Relaxed structures: P-6m2 WC(10-10) on Fm-3m Pd(111)

5 cells of WC(10-10) on 6 of Pd(111), with [0001] along [10-1]; the film is strained by −1.4% and −2.7% in the plane and +1.3% along its normal. The learned potential PET-MAD placed the film on the substrate, for up to three pairs of terminations. DFT then relaxed up to 6 Å on each side of the interface, with the rest of the substrate held and the rest of the film rigid, and the same atoms of each slab alone.

The interface (25 C, 36 Pd and 25 W atoms), relaxed in r2SCAN+rVV10:
86
Lattice="2.7557 0 0 0 14.3193 0 0 0 38.4" pbc="T T F"
Pd 1.381 0.795 7.204
Pd 0.003 3.182 7.204
Pd 1.381 5.568 7.204
Pd 0.003 7.955 7.204
Pd 1.381 10.341 7.204
Pd 0.003 12.728 7.204
Pd 0.001 1.588 9.459
Pd 1.379 3.974 9.459
Pd 0.001 6.361 9.459
Pd 1.379 8.748 9.459
Pd 0.001 11.134 9.459
Pd 1.379 13.521 9.459
Pd 0 0 11.686
Pd 1.378 2.387 11.686
Pd 0 4.773 11.686
Pd 1.378 7.16 11.686
Pd 0 9.546 11.686
Pd 1.378 11.933 11.686
Pd 0.001 3.174 13.943
Pd 1.378 5.55 13.896
Pd 0 7.965 13.892
Pd 1.378 10.369 13.935
Pd 0.001 12.741 13.94
Pd 1.379 0.801 13.953
Pd 0.001 6.342 16.087
Pd 1.379 8.756 16.123
Pd 0.002 1.591 16.234
Pd 1.379 3.964 16.206
Pd 0.001 11.127 16.235
Pd 1.379 13.498 16.201
Pd 1.379 7.131 18.318
Pd 0.002 14.285 18.445
Pd 0.002 4.87 18.464
Pd 0.002 9.392 18.456
Pd 1.38 2.428 18.551
Pd 1.38 11.816 18.564
C 0.002 2.802 20.27
C 0.002 5.676 20.331
C 0.002 8.594 20.325
C 0.002 11.476 20.283
C 0.002 14.295 20.418
W 1.379 7.136 21.03
W 1.379 10.016 21.049
W 1.379 1.401 21.098
W 1.379 4.255 21.052
W 1.379 12.872 21.105
C 0.002 4.269 22.742
C 0.002 7.135 22.73
C 0.002 10.001 22.741
C 0.002 1.41 22.771
C 0.002 12.863 22.775
W 1.379 2.844 23.614
W 1.379 5.704 23.599
W 1.379 8.567 23.599
W 1.379 11.426 23.615
W 1.379 14.296 23.631
C 0.001 2.84 25.296
C 0.001 5.704 25.296
C 0.001 8.568 25.296
C 0.001 11.432 25.296
C 0.001 14.296 25.296
W 1.38 1.409 26.152
W 1.38 4.272 26.152
W 1.38 7.136 26.152
W 1.38 10 26.152
W 1.38 12.864 26.152
C 2.754 1.409 27.845
C 2.754 4.272 27.845
C 2.754 7.136 27.845
C 2.754 10 27.845
C 2.754 12.864 27.845
W 1.378 2.841 28.712
W 1.378 5.704 28.712
W 1.378 8.568 28.712
W 1.378 11.432 28.712
W 1.378 14.296 28.712
C 2.754 2.84 30.418
C 2.754 5.703 30.418
C 2.754 8.567 30.418
C 2.754 11.431 30.418
C 2.754 14.295 30.418
W 1.377 1.408 31.185
W 1.377 4.272 31.185
W 1.377 7.136 31.185
W 1.377 10 31.185
W 1.377 12.863 31.185

The strained slab of P-6m2 WC(10-10) alone (25 C and 25 W atoms), relaxed in r2SCAN+rVV10:
50
Lattice="2.7557 0 0 0 14.3193 0 0 0 24" pbc="T T F"
C 0 2.838 6.586
C 0 5.702 6.586
C 0 8.566 6.586
C 0 11.43 6.586
C 0 14.293 6.586
W 1.378 1.406 7.243
W 1.378 4.27 7.243
W 1.378 7.134 7.243
W 1.378 9.998 7.243
W 1.378 12.861 7.243
C 0 1.406 8.959
C 0 4.269 8.959
C 0 7.133 8.959
C 0 9.997 8.959
C 0 12.861 8.959
W 1.378 2.838 9.81
W 1.378 5.702 9.81
W 1.378 8.565 9.81
W 1.378 11.429 9.81
W 1.378 14.293 9.81
C 0 2.837 11.497
C 0 5.701 11.497
C 0 8.565 11.497
C 0 11.429 11.497
C 0 14.293 11.497
W 1.378 1.406 12.353
W 1.378 4.269 12.353
W 1.378 7.133 12.353
W 1.378 9.997 12.353
W 1.378 12.861 12.353
C 2.752 1.406 14.046
C 2.752 4.269 14.046
C 2.752 7.133 14.046
C 2.752 9.997 14.046
C 2.752 12.861 14.046
W 1.377 2.838 14.913
W 1.377 5.702 14.913
W 1.377 8.565 14.913
W 1.377 11.429 14.913
W 1.377 14.293 14.913
C 2.752 2.837 16.619
C 2.752 5.7 16.619
C 2.752 8.564 16.619
C 2.752 11.428 16.619
C 2.752 14.292 16.619
W 1.376 1.405 17.386
W 1.376 4.269 17.386
W 1.376 7.133 17.386
W 1.376 9.997 17.386
W 1.376 12.861 17.386
